Relaxed structures from a DFT study of Al in place of Hf paired with a vacancy of O at the 180° domain wall on (010) in polar orthorhombic (Pca21) HfO2

They can include metastable forms and reference structures, such as a clean host or a free molecule. Learned potentials proposed many of the starting structures, and made any amorphous part.

The defect with the wall at one place (AlHf55O111, charge +1), relaxed in r2SCAN+rVV10:
167
Lattice="5.0433 5.2312 0 -5.0433 5.2312 0 0.0001 0.0002 35.0619" pbc="T T T"
O -1.244 1.377 0.215
O -3.764 6.496 0.214
O 1.279 6.497 0.212
O -1.243 6.609 0.216
Hf 0.05 2.806 1.157
Hf -2.472 5.063 1.155
Hf 2.571 5.063 1.155
Hf 0.049 8.038 1.157
O -3.125 3.291 2.104
O 1.919 3.29 2.104
O -0.604 4.575 2.104
O -0.605 9.806 2.104
O -0.603 1.956 2.881
O -3.126 5.906 2.881
O 1.917 5.907 2.88
O -0.603 7.187 2.881
Hf 0.051 0.182 3.843
Hf 0.051 5.413 3.843
Hf -2.471 7.676 3.841
Hf 2.572 7.676 3.841
O -1.216 3.86 4.79
O -3.739 3.995 4.79
O 1.305 3.995 4.79
O -1.216 9.091 4.79
O 1.306 1.38 5.218
O -1.216 6.473 5.218
O 3.827 6.473 5.218
O 1.306 6.611 5.218
Hf 0.043 2.792 6.166
Hf -2.478 5.058 6.165
Hf 2.565 5.058 6.165
Hf 0.043 8.023 6.166
O -3.142 3.286 7.128
O 1.901 3.286 7.128
O -0.622 4.56 7.128
O -0.622 9.791 7.129
O -0.63 1.95 7.904
O -3.153 5.893 7.904
O 1.89 5.893 7.903
O -0.63 7.181 7.904
Hf 0.016 0.177 8.853
Hf 0.015 5.409 8.853
Hf -2.507 7.661 8.851
Hf 2.537 7.662 8.851
O 1.238 3.86 9.791
O -1.283 3.975 9.793
O 3.76 3.974 9.793
O 1.237 9.091 9.792
O 1.265 1.363 10.247
O -1.257 6.471 10.245
O 3.786 6.471 10.244
O 1.265 6.594 10.246
Hf -0.039 2.787 11.157
Hf -2.56 5.043 11.157
Hf 2.483 5.042 11.154
Hf -0.038 8.018 11.158
O -1.912 3.275 12.136
O 3.132 3.275 12.137
O 0.613 4.55 12.136
O 0.611 9.782 12.138
O 0.582 1.939 12.91
O -1.938 5.886 12.908
O 3.109 5.888 12.906
O 0.584 7.166 12.906
Hf -0.085 0.162 13.843
Hf -0.081 5.39 13.842
Hf -2.605 7.661 13.844
Hf 2.441 7.653 13.84
O 1.186 3.836 14.831
O -1.336 3.973 14.823
O 3.705 3.987 14.825
O 1.183 9.064 14.826
O 1.168 1.211 15.246
O 1.17 6.443 15.237
O -1.352 6.595 15.24
O 3.688 6.598 15.253
Hf -0.086 2.767 16.18
Hf -2.61 5.028 16.153
Hf 2.433 5.046 16.183
Hf -0.087 7.995 16.166
O -1.925 3.286 17.197
O 3.113 3.284 17.164
O 0.598 4.524 17.184
O 0.615 9.741 17.202
O 0.56 1.907 17.917
O -1.952 5.89 17.892
O 3.101 5.898 17.95
O 0.576 7.153 17.896
Hf -0.16 5.379 18.843
Hf -2.616 7.621 18.835
Hf -0.105 0.135 18.86
Hf 2.4 7.655 18.88
O 1.157 3.79 19.83
O 3.678 3.942 19.803
O -1.377 3.973 19.881
O 1.143 9.022 19.947
O -3.896 6.391 20.235
O 1.108 6.398 20.19
O -1.386 6.627 20.265
O 3.634 6.535 20.386
Hf 2.327 4.953 21.027
Hf -0.081 2.704 21.259
Hf -2.638 5.05 21.261
Hf -0.093 8.012 21.273
O -1.837 3.253 22.247
O 3.172 3.46 22.235
O 0.669 4.451 22.218
O 0.66 9.719 22.411
O -1.745 5.996 22.839
O 0.922 7.009 22.788
O 0.663 1.776 22.889
Hf 0 5.425 23.895
Hf -2.583 7.673 23.875
Al -4.886 5.37 24.027
Hf 2.435 7.854 23.973
O 1.255 3.846 24.821
O 3.853 4.133 24.767
O -1.251 1.375 24.88
O -1.274 4.093 24.859
O 1.243 9.135 24.91
O -3.819 6.426 25.226
O 1.252 6.506 25.243
O -1.279 6.692 25.209
Hf 2.547 5.086 26.148
Hf -0.024 2.783 26.195
Hf -0.033 8.072 26.239
Hf -2.529 5.123 26.252
O -1.851 3.289 27.123
O 3.191 3.337 27.146
O 0.682 4.545 27.144
O -4.335 4.559 27.224
O 3.273 5.982 27.8
O 0.72 1.946 27.872
O -1.806 5.957 27.907
O 0.691 7.17 27.895
Hf 0.007 0.204 28.905
Hf 0.018 5.412 28.883
Hf -2.515 7.709 28.901
Hf 2.516 7.701 28.884
O 1.253 3.862 29.831
O -1.27 4.02 29.812
O 3.771 4.032 29.817
O 1.256 9.093 29.841
O -1.264 1.405 30.225
O -3.773 6.494 30.244
O 1.274 6.478 30.234
O -1.251 6.632 30.25
Hf -0.012 2.812 31.224
Hf -2.524 5.075 31.219
Hf 2.513 5.075 31.226
Hf -0.005 8.04 31.224
O -1.868 3.301 32.16
O 3.175 3.3 32.16
O -4.391 4.588 32.162
O 0.651 4.584 32.161
O 0.666 1.964 32.933
O -1.855 5.918 32.935
O 3.193 5.923 32.93
O 0.671 7.19 32.929
Hf 0.012 0.194 33.909
Hf 0.009 5.425 33.91
Hf -2.511 7.683 33.907
Hf 2.533 7.684 33.909
O -1.214 3.877 34.825
O -3.736 3.996 34.826
O 1.306 3.997 34.825
O -1.214 9.109 34.823

The defect with the wall at one place (AlHf55O111, charge +1), relaxed in r2SCAN+rVV10:
167
Lattice="5.0433 5.2312 0 -5.0433 5.2312 0 0.0001 0.0002 35.0619" pbc="T T T"
O -1.201 1.356 0.237
O -3.721 6.462 0.235
O 1.322 6.462 0.234
O -1.201 6.587 0.238
Hf 0.106 2.778 1.142
Hf -2.415 5.034 1.14
Hf 2.628 5.032 1.138
Hf 0.106 8.01 1.142
O -3.06 3.265 2.124
O 1.982 3.265 2.125
O -0.541 4.541 2.125
O -0.543 9.771 2.126
O -0.508 1.924 2.896
O -3.03 5.875 2.897
O 2.009 5.877 2.894
O -0.506 7.159 2.899
Hf -4.884 5.377 3.828
Hf 0.162 5.381 3.824
Hf -2.362 7.649 3.826
Hf 2.68 7.641 3.823
O -1.105 3.821 4.809
O -3.629 3.96 4.812
O 1.416 3.972 4.809
O -1.107 9.053 4.819
O -1.09 1.197 5.226
O -1.087 6.431 5.233
O -3.609 6.582 5.23
O 1.436 6.581 5.24
Hf 0.167 2.755 6.148
Hf -2.346 5.015 6.138
Hf 2.688 5.028 6.16
Hf 0.169 7.979 6.162
O -3.025 3.267 7.172
O 2.017 3.264 7.152
O -0.513 4.505 7.177
O -0.517 9.732 7.173
O -0.495 1.898 7.876
O -3.004 5.876 7.883
O 2.04 5.869 7.937
O -0.459 7.125 7.913
Hf -4.807 5.379 8.809
Hf -2.324 7.614 8.821
Hf 0.204 5.337 8.862
Hf 2.716 7.628 8.853
O -3.591 3.944 9.828
O 1.472 3.916 9.815
O -1.06 9.023 9.843
O -1.053 3.769 9.867
O -1.015 1.179 10.201
O -1.056 6.382 10.226
O -3.569 6.606 10.241
O 1.498 6.494 10.377
Hf 2.85 4.944 11.058
Hf 0.168 2.731 11.231
Hf -2.344 5.02 11.169
Hf 0.202 7.962 11.249
O -3.022 3.155 12.173
O -0.45 9.734 12.239
O 1.93 3.521 12.262
O -0.596 4.446 12.251
O -3.079 5.952 12.815
O -0.645 1.744 12.921
O -0.601 7.09 12.866
Al -4.655 5.462 13.635
Hf -2.481 7.738 13.928
Hf -2.334 2.578 13.979
Hf -0.116 5.396 13.979
O -3.802 4.13 14.72
O 1.266 4.076 14.803
O -1.25 3.942 14.896
O 1.293 6.634 14.893
O -1.276 9.05 14.883
O 1.214 1.412 15.11
O -1.275 6.495 15.278
O -1.31 1.418 15.409
Hf -2.599 5.131 16.218
Hf 2.622 5.104 16.161
Hf 0.03 8.089 16.172
Hf 0.04 2.809 16.272
O -3.177 3.318 17.086
O 1.88 3.324 17.159
O -0.708 4.58 17.18
O 4.42 4.586 17.169
O 1.834 5.982 17.815
O -3.228 5.976 17.891
O -0.666 7.209 17.869
O -0.634 1.98 17.968
Hf 0.013 0.208 18.927
Hf 0.024 5.444 18.861
Hf -2.492 7.722 18.894
Hf 2.546 7.715 18.876
O -1.231 3.881 19.833
O -3.741 4.03 19.807
O 1.296 4.04 19.816
O -1.226 9.112 19.832
O -1.233 6.499 20.229
O 1.292 6.646 20.219
O 1.287 1.406 20.257
O 3.789 6.504 20.26
Hf 0.034 2.826 21.214
Hf -2.476 5.084 21.212
Hf 2.551 5.083 21.219
Hf 0.045 8.047 21.217
O -3.138 3.308 22.153
O 1.903 3.307 22.157
O -0.615 4.597 22.16
O 4.428 4.593 22.154
O -0.622 1.972 22.931
O -3.142 5.922 22.935
O 1.89 5.931 22.928
O -0.626 7.201 22.927
Hf 0.034 0.201 23.898
Hf 0.031 5.433 23.905
Hf -2.491 7.689 23.898
Hf 2.555 7.691 23.899
O 1.259 3.884 24.819
O -1.261 4.002 24.823
O 3.783 4.001 24.82
O 1.26 9.114 24.819
O 1.289 1.383 25.275
O -1.234 6.502 25.272
O 3.809 6.501 25.269
O 1.29 6.614 25.274
Hf -0.002 2.81 26.21
Hf -2.525 5.067 26.207
Hf 2.52 5.067 26.206
Hf -0.002 8.042 26.21
O -1.871 3.294 27.16
O 3.173 3.294 27.16
O -4.39 4.577 27.16
O 0.654 4.577 27.16
O 0.652 1.959 27.938
O -1.867 5.906 27.937
O 3.177 5.906 27.936
O 0.652 7.19 27.938
Hf 0.001 0.184 28.895
Hf 0.002 5.415 28.895
Hf -2.519 7.676 28.892
Hf 2.524 7.676 28.892
O 1.272 3.86 29.844
O -1.248 3.993 29.845
O 3.795 3.993 29.845
O 1.272 9.091 29.844
O -1.252 1.379 30.273
O -3.772 6.472 30.273
O 1.271 6.472 30.273
O -1.252 6.61 30.273
Hf 0.015 2.789 31.216
Hf -2.507 5.056 31.214
Hf 2.536 5.056 31.214
Hf 0.015 8.02 31.217
O -1.842 3.283 32.181
O -4.361 4.555 32.182
O 0.682 4.555 32.182
O -1.842 8.514 32.181
O 0.69 1.946 32.957
O -1.829 5.887 32.957
O 3.214 5.887 32.957
O 0.69 7.177 32.958
Hf 0.048 0.172 33.902
Hf 0.048 5.403 33.903
Hf -2.473 7.655 33.899
Hf 2.57 7.655 33.899
O -1.172 3.853 34.842
O -3.696 3.967 34.845
O 1.348 3.967 34.844
O -1.172 9.084 34.842

The defect with the wall at one place (AlHf55O111, charge +1), relaxed in r2SCAN+rVV10:
167
Lattice="5.0433 5.2312 0 -5.0433 5.2312 0 0.0001 0.0002 35.0619" pbc="T T T"
O -1.274 1.369 0.226
O -3.794 6.484 0.225
O 1.249 6.484 0.225
O -1.274 6.601 0.226
Hf 0.02 2.796 1.154
Hf -2.501 5.053 1.152
Hf 2.542 5.053 1.152
Hf 0.02 8.028 1.154
O -3.155 3.283 2.115
O 1.889 3.283 2.115
O -0.635 4.563 2.115
O -0.634 9.794 2.115
O -0.627 1.948 2.892
O -3.15 5.894 2.891
O 1.893 5.894 2.891
O -0.627 7.179 2.892
Hf 0.027 0.173 3.84
Hf 0.026 5.405 3.84
Hf -2.495 7.665 3.838
Hf 2.548 7.666 3.838
O -1.245 3.851 4.801
O -3.767 3.984 4.802
O 1.275 3.983 4.801
O -1.245 9.082 4.8
O 1.284 1.371 5.229
O -1.238 6.463 5.229
O 3.805 6.463 5.229
O 1.284 6.602 5.229
Hf 0.017 2.782 6.163
Hf -2.505 5.05 6.163
Hf 2.54 5.048 6.16
Hf 0.017 8.012 6.164
O 1.873 3.279 7.141
O -0.649 4.548 7.139
O 1.874 8.51 7.139
O -0.648 9.78 7.138
O -0.654 1.941 7.915
O -3.175 5.883 7.916
O 1.87 5.881 7.911
O -0.65 7.174 7.916
Hf -0.011 0.172 8.85
Hf -0.003 5.397 8.849
Hf 2.515 7.648 8.846
Hf -2.528 7.654 8.851
O 1.219 3.856 9.807
O -1.303 3.957 9.802
O 3.738 3.972 9.801
O 1.214 9.084 9.801
O 1.244 1.354 10.259
O -1.277 6.455 10.252
O 3.765 6.462 10.265
O 1.246 6.586 10.251
Hf -2.584 5.022 11.136
Hf -0.061 8.005 11.15
Hf -0.061 2.777 11.164
Hf 2.459 5.038 11.167
O 3.104 3.266 12.128
O 0.59 4.545 12.149
O -1.935 3.269 12.16
O 0.604 9.761 12.165
O 0.544 1.923 12.921
O -1.968 5.873 12.897
O 0.559 7.171 12.901
O 3.087 5.885 12.952
Hf -0.099 0.141 13.846
Hf -0.153 5.386 13.83
Hf -2.611 7.617 13.82
Hf 2.405 7.653 13.865
O 1.163 3.799 14.806
O 3.686 3.936 14.78
O -1.369 3.968 14.859
O 1.15 9.032 14.925
O -3.886 6.398 15.223
O 1.118 6.405 15.18
O -1.377 6.623 15.253
O 3.645 6.53 15.372
Hf 2.336 4.952 16.006
Hf -0.074 2.706 16.24
Hf -2.629 5.05 16.241
Hf -0.085 8.017 16.254
O -1.834 3.252 17.226
O 3.176 3.458 17.215
O 0.674 4.455 17.198
O 0.663 9.723 17.39
O -1.747 5.993 17.826
O 0.917 7.015 17.775
O 0.665 1.781 17.873
Hf 0.002 5.426 18.877
Hf -2.58 7.673 18.857
Al -4.884 5.37 19.009
Hf 2.437 7.855 18.955
O 3.855 4.134 19.748
O 1.257 3.847 19.804
O -1.272 4.093 19.841
O -1.249 1.376 19.861
O 1.245 9.136 19.892
O -3.818 6.427 20.209
O 1.255 6.506 20.226
O -1.277 6.693 20.192
Hf 2.549 5.086 21.129
Hf -0.023 2.783 21.176
Hf -2.528 5.124 21.234
Hf -0.031 8.072 21.221
O -1.848 3.29 22.107
O 3.195 3.339 22.129
O 0.686 4.544 22.129
O -4.332 4.558 22.208
O 3.274 5.984 22.78
O 0.72 1.945 22.853
O -1.805 5.959 22.888
O 0.691 7.169 22.876
Hf 0.003 0.203 23.886
Hf 0.015 5.41 23.864
Hf -2.518 7.71 23.882
Hf 2.513 7.703 23.865
O 1.248 3.857 24.82
O -1.275 4.025 24.8
O 3.766 4.036 24.805
O 1.252 9.089 24.829
O -1.267 1.412 25.204
O -3.776 6.488 25.223
O 1.271 6.472 25.212
O -1.254 6.639 25.229
Hf -0.013 2.808 26.209
Hf -2.526 5.078 26.204
Hf 2.511 5.078 26.211
Hf -0.006 8.036 26.209
O -1.847 3.317 27.165
O 3.196 3.316 27.165
O -4.37 4.572 27.167
O 0.672 4.568 27.165
O 0.678 1.945 27.897
O -1.843 5.937 27.9
O 3.206 5.942 27.894
O 0.684 7.171 27.893
Hf -0.01 0.186 28.893
Hf -0.013 5.417 28.894
Hf -2.533 7.692 28.891
Hf 2.511 7.693 28.893
O 1.24 3.861 29.835
O -1.281 4.014 29.837
O 3.762 4.015 29.835
O 1.24 9.091 29.836
O -1.276 1.393 30.254
O -3.796 6.481 30.254
O 1.247 6.481 30.252
O -1.275 6.624 30.254
Hf -0.024 2.803 31.221
Hf -2.546 5.067 31.22
Hf 2.497 5.067 31.219
Hf -0.024 8.034 31.221
O -1.89 3.292 32.171
O 3.153 3.292 32.17
O -4.41 4.575 32.171
O 0.633 4.575 32.171
O 0.638 1.955 32.945
O -1.882 5.908 32.944
O 3.162 5.908 32.944
O 0.639 7.186 32.944
Hf -0.017 0.185 33.907
Hf -0.017 5.416 33.907
Hf -2.538 7.674 33.905
Hf 2.505 7.673 33.905
O -1.245 3.87 34.835
O -3.768 3.985 34.836
O 1.276 3.985 34.836
O -1.245 9.101 34.835

The defect with the wall at one place (AlHf55O111, charge +1), relaxed in r2SCAN+rVV10:
167
Lattice="5.0433 5.2312 0 -5.0433 5.2312 0 0.0001 0.0002 35.0619" pbc="T T T"
O -1.276 1.365 0.226
O -3.796 6.481 0.224
O 1.247 6.481 0.224
O -1.276 6.596 0.226
Hf 0.018 2.792 1.154
Hf -2.504 5.049 1.152
Hf 2.54 5.049 1.152
Hf 0.018 8.023 1.154
O -3.159 3.279 2.116
O 1.884 3.279 2.116
O -0.64 4.556 2.117
O -0.64 9.788 2.117
O -0.63 1.942 2.891
O -3.154 5.889 2.889
O 1.889 5.889 2.89
O -0.63 7.173 2.891
Hf 0.025 0.166 3.84
Hf 0.025 5.397 3.84
Hf -2.497 7.66 3.837
Hf 2.546 7.66 3.838
O -1.247 3.839 4.807
O -3.769 3.981 4.807
O 1.274 3.981 4.807
O -1.247 9.071 4.806
O 1.282 1.371 5.225
O -1.24 6.449 5.225
O 3.803 6.449 5.225
O 1.283 6.601 5.227
Hf 0.011 2.77 6.166
Hf -2.51 5.044 6.165
Hf 2.535 5.044 6.164
Hf 0.011 8.002 6.168
O 1.844 3.286 7.161
O -0.68 4.522 7.163
O 1.846 8.516 7.161
O -0.677 9.756 7.16
O -0.672 1.914 7.898
O -3.197 5.889 7.897
O 1.85 5.887 7.899
O -0.671 7.147 7.896
Hf 2.527 7.647 8.849
Hf 0.003 0.154 8.854
Hf 0.007 5.38 8.852
Hf -2.52 7.65 8.85
O -1.268 3.819 9.836
O -3.788 3.968 9.834
O 1.247 3.97 9.838
O -1.271 9.06 9.827
O -1.255 6.434 10.242
O 1.269 1.355 10.251
O 3.791 6.442 10.26
O 1.271 6.59 10.256
Hf -0.001 2.759 11.19
Hf -2.522 5.027 11.168
Hf 2.519 5.035 11.191
Hf -0.005 7.998 11.167
O 1.855 3.257 12.158
O -0.68 4.514 12.171
O 1.833 8.496 12.199
O -0.658 9.766 12.159
O -3.197 5.846 12.929
O -0.693 7.137 12.9
O -0.672 1.925 12.983
O 1.866 5.86 12.958
Hf -2.536 7.604 13.844
Hf -0.017 0.149 13.873
Hf -0.062 5.411 13.866
Hf 2.504 7.663 13.888
O 1.196 3.828 14.79
O 3.722 3.929 14.77
O -1.322 3.969 14.86
O 1.194 9.094 14.909
O 1.208 6.592 15.235
O 1.239 1.334 15.259
O -1.29 6.488 15.285
O 3.749 6.405 15.386
Hf 2.366 4.952 15.997
Hf -0.046 2.726 16.25
Hf -2.587 5.063 16.234
Hf -0.038 8.062 16.256
O -1.864 3.219 17.197
O 3.157 3.442 17.187
O 0.668 4.505 17.177
O 0.65 9.763 17.366
O 0.847 7.07 17.836
O 0.646 1.817 17.906
O -1.789 5.969 17.871
Hf 0.001 5.441 18.89
Hf -2.569 7.681 18.868
Al -4.879 5.397 19.004
Hf 2.44 7.861 18.962
O 3.855 4.126 19.735
O 1.261 3.866 19.798
O -1.268 4.086 19.837
O -1.246 1.367 19.862
O 1.248 9.158 19.881
O -3.809 6.446 20.221
O 1.267 6.52 20.24
O -1.267 6.69 20.209
Hf 2.557 5.089 21.127
Hf -0.016 2.791 21.178
Hf -2.523 5.129 21.234
Hf -0.022 8.082 21.22
O -1.85 3.292 22.103
O 3.197 3.341 22.126
O 0.686 4.55 22.126
O -4.332 4.567 22.204
O 3.272 5.985 22.783
O 0.716 1.953 22.859
O -1.811 5.958 22.894
O 0.686 7.177 22.88
Hf 0.005 0.207 23.887
Hf 0.015 5.415 23.864
Hf -2.516 7.714 23.882
Hf 2.514 7.705 23.865
O 1.25 3.862 24.819
O -1.273 4.026 24.8
O 3.768 4.038 24.805
O 1.253 9.093 24.828
O -1.265 1.413 25.205
O -3.774 6.492 25.224
O 1.273 6.476 25.212
O -1.252 6.641 25.23
Hf -0.012 2.81 26.209
Hf -2.524 5.08 26.204
Hf 2.512 5.08 26.211
Hf -0.005 8.039 26.209
O -1.847 3.318 27.164
O 3.197 3.317 27.165
O -4.369 4.574 27.166
O 0.672 4.57 27.165
O 0.678 1.946 27.898
O -1.843 5.938 27.9
O 3.206 5.943 27.894
O 0.684 7.172 27.893
Hf -0.01 0.186 28.892
Hf -0.014 5.417 28.894
Hf -2.533 7.692 28.89
Hf 2.511 7.693 28.892
O 1.24 3.86 29.835
O -1.281 4.014 29.837
O 3.762 4.014 29.835
O 1.24 9.09 29.836
O -1.276 1.393 30.254
O -3.796 6.481 30.254
O 1.247 6.481 30.252
O -1.275 6.624 30.254
Hf -0.025 2.802 31.221
Hf -2.547 5.065 31.219
Hf 2.496 5.065 31.218
Hf -0.025 8.033 31.221
O -1.891 3.29 32.171
O 3.152 3.29 32.17
O 0.633 4.573 32.171
O 0.633 9.804 32.171
O 0.637 1.953 32.944
O -1.883 5.906 32.944
O 3.16 5.906 32.944
O 0.637 7.184 32.944
Hf -0.019 0.182 33.907
Hf -0.019 5.413 33.907
Hf -2.54 7.671 33.904
Hf 2.503 7.671 33.904
O -1.246 3.866 34.835
O -3.77 3.981 34.837
O 1.274 3.981 34.837
O -1.247 9.098 34.835

The defect with the wall at one place (AlHf55O111, charge +1), relaxed in r2SCAN+rVV10:
167
Lattice="5.0433 5.2312 0 -5.0433 5.2312 0 0.0001 0.0002 35.0619" pbc="T T T"
O -1.22 1.377 0.23
O -3.738 6.489 0.224
O 1.306 6.489 0.224
O -1.22 6.609 0.23
Hf -2.439 5.053 1.144
Hf 2.604 5.053 1.144
Hf 0.082 2.799 1.151
Hf 0.082 8.03 1.151
O -3.086 3.278 2.113
O 1.958 3.278 2.113
O -0.57 4.559 2.114
O -0.57 9.79 2.114
O -0.546 1.937 2.888
O -3.074 5.887 2.885
O 1.969 5.887 2.885
O -0.546 7.168 2.888
Hf 0.115 0.158 3.834
Hf 0.114 5.389 3.834
Hf -2.409 7.654 3.827
Hf 2.634 7.654 3.828
O -1.151 3.826 4.8
O -3.676 3.969 4.801
O 1.367 3.969 4.8
O -1.151 9.057 4.799
O -1.145 1.205 5.219
O -1.145 6.437 5.22
O -3.664 6.587 5.221
O 1.38 6.586 5.22
Hf 0.113 2.752 6.158
Hf -2.407 5.025 6.153
Hf 2.637 5.024 6.15
Hf 0.113 7.984 6.157
O -3.088 3.261 7.153
O 1.954 3.262 7.154
O -0.571 4.502 7.154
O -0.573 9.732 7.155
O -0.55 1.885 7.887
O -3.074 5.863 7.888
O 1.966 5.866 7.885
O -0.548 7.12 7.89
Hf -4.91 5.346 8.841
Hf 0.137 5.35 8.838
Hf -2.389 7.623 8.836
Hf 2.652 7.615 8.832
O -1.132 3.784 9.823
O -3.658 3.931 9.825
O 1.387 3.945 9.825
O -1.135 9.014 9.832
O -1.118 1.161 10.232
O -1.115 6.392 10.239
O -3.636 6.551 10.235
O 1.409 6.552 10.246
Hf -2.378 4.977 11.148
Hf 0.137 2.716 11.161
Hf 2.658 4.993 11.174
Hf 0.136 7.939 11.177
O -3.061 3.224 12.18
O 1.985 3.222 12.16
O -0.557 4.457 12.193
O -0.549 9.694 12.174
O -0.533 1.858 12.888
O -3.055 5.827 12.89
O 1.994 5.823 12.948
O -0.506 7.076 12.923
Hf -4.857 5.328 13.819
Hf -2.38 7.556 13.828
Hf 0.15 5.284 13.881
Hf 2.675 7.586 13.862
O -3.641 3.895 14.831
O 1.413 3.853 14.818
O -1.118 8.971 14.813
O -1.109 3.72 14.902
O -1.07 1.128 15.204
O -1.117 6.322 15.239
O -3.622 6.546 15.267
O 1.447 6.435 15.379
Hf 2.795 4.881 16.047
Hf -2.427 4.974 16.218
Hf 0.147 7.905 16.22
Hf 0.108 2.66 16.252
O 1.958 8.34 17.17
O -0.48 9.664 17.159
O 1.882 3.46 17.254
O -0.669 4.37 17.294
O -0.691 7.047 17.849
O -0.71 1.659 17.937
O -3.198 5.883 17.893
Al -4.865 5.276 18.701
Hf -2.545 7.682 18.929
Hf -2.315 2.603 18.974
Hf -0.128 5.394 18.96
O 3.782 4.214 19.712
O 1.377 6.497 19.743
O 1.207 3.872 19.79
O 1.215 9.151 19.767
O -1.329 4.114 19.931
O 1.197 1.356 20.191
O -1.251 6.605 20.284
O -1.355 1.534 20.476
Hf 2.529 5.192 21.156
Hf -0.069 8.197 21.156
Hf 0.006 2.843 21.253
Hf -2.633 5.176 21.273
O 3.169 3.399 22.09
O 0.664 4.686 22.101
O -1.861 3.461 22.235
O -4.439 4.655 22.167
O 0.716 7.232 22.749
O 0.69 2.012 22.921
O -1.869 6.041 22.908
O 3.174 5.974 22.939
Hf -0.032 0.264 23.93
Hf -0.018 5.484 23.85
Hf -2.525 7.78 23.899
Hf 2.507 7.751 23.877
O 1.234 3.936 24.812
O -1.271 4.096 24.839
O 3.759 4.08 24.832
O 1.232 9.153 24.814
O 1.235 6.541 25.201
O -1.263 6.709 25.226
O 1.265 1.328 25.253
O -1.268 1.468 25.259
Hf -0.009 2.873 26.223
Hf -2.527 5.136 26.21
Hf 2.496 5.142 26.215
Hf -0.01 8.091 26.223
O -1.851 3.37 27.18
O 3.188 3.371 27.171
O -4.368 4.622 27.169
O 0.677 4.624 27.176
O 0.677 1.998 27.916
O -1.827 5.987 27.901
O 3.205 5.978 27.91
O 0.692 7.22 27.903
Hf 0.002 0.229 28.899
Hf 0.003 5.462 28.907
Hf -2.519 7.733 28.895
Hf 2.53 7.731 28.899
O 1.262 3.9 29.842
O -1.256 4.049 29.844
O 3.787 4.047 29.841
O 1.261 9.129 29.839
O -1.254 1.426 30.263
O -3.773 6.514 30.261
O 1.269 6.516 30.262
O -1.255 6.659 30.259
Hf 0.006 2.83 31.227
Hf -2.519 5.096 31.221
Hf 2.526 5.096 31.22
Hf 0.005 8.062 31.226
O -1.858 3.317 32.173
O 3.185 3.317 32.173
O -4.373 4.596 32.176
O 0.671 4.596 32.176
O 0.678 1.976 32.949
O -1.837 5.925 32.947
O 3.205 5.924 32.948
O 0.678 7.208 32.949
Hf 0.032 0.2 33.911
Hf 0.032 5.431 33.91
Hf -2.489 7.686 33.904
Hf 2.554 7.686 33.903
O -1.189 3.877 34.831
O -3.714 3.994 34.838
O 1.329 3.994 34.838
O -1.189 9.108 34.832
